Relaxed point defects in ZrNb2C2 (C2/m)

Each is one defect in a periodic cell, named by the atoms that it adds and removes. Nearby atoms may have rearranged, and its site needn't be the most stable one. Unless it was free, the lattice is the bulk crystal's, which may come from another functional.

One C vacancy (C19Nb20Zr10), relaxed in r2SCAN:
49
Lattice="-7.6343 0 5.2807 1.2507 -4.7323 -10.5137 2.5014 -18.929 -21.0273" pbc="T T T"
C 2.735 -22.061 -28.929
Nb 0.934 -22.143 -27.697
Zr 2.644 -18.929 -24.973
Nb -0.255 -20.427 -24.853
Nb -3.064 -22.093 -24.841
C -2.106 -20.536 -23.651
C 0.712 -18.929 -23.599
Nb -3.922 -20.444 -22.411
Nb 1.683 -17.361 -22.446
Zr -1.231 -18.929 -22.303
C -3.103 -18.929 -21.004
Zr 0.592 -18.929 -19.753
Nb -2.315 -17.411 -19.59
Nb 0.503 -15.719 -19.618
C -4.116 -17.328 -18.359
C -1.316 -15.792 -18.387
C 1.482 -14.197 -18.398
Nb -3.135 -15.719 -17.156
Zr -0.448 -14.197 -17.049
C -2.329 -14.197 -15.753
Zr -4.214 -14.197 -14.465
Nb 1.291 -10.979 -14.363
Nb -1.506 -12.699 -14.339
C -3.356 -12.59 -13.137
C -0.526 -11.072 -13.123
Nb -5.173 -12.682 -11.897
Nb -2.377 -10.962 -11.921
Zr 0.332 -9.465 -11.795
C -1.553 -9.465 -10.507
Zr -3.434 -9.465 -9.212
Nb -0.747 -7.942 -9.104
C -5.364 -9.465 -7.863
C -2.566 -7.869 -7.873
C 0.234 -6.333 -7.901
Nb -1.567 -6.251 -6.67
Nb -4.386 -7.942 -6.642
Zr -4.474 -4.732 -6.507
C -0.779 -4.732 -5.256
Zr -2.651 -4.732 -3.957
Nb -5.565 -6.3 -3.814
Nb 0.04 -3.218 -3.85
C -4.594 -4.732 -2.661
C -1.777 -3.125 -2.61
Nb -3.627 -3.235 -1.408
Nb -0.819 -1.568 -1.419
Zr -6.526 -4.732 -1.288
Nb -4.816 -1.518 1.437
C -3.817 0 2.64
C -6.617 -1.601 2.668
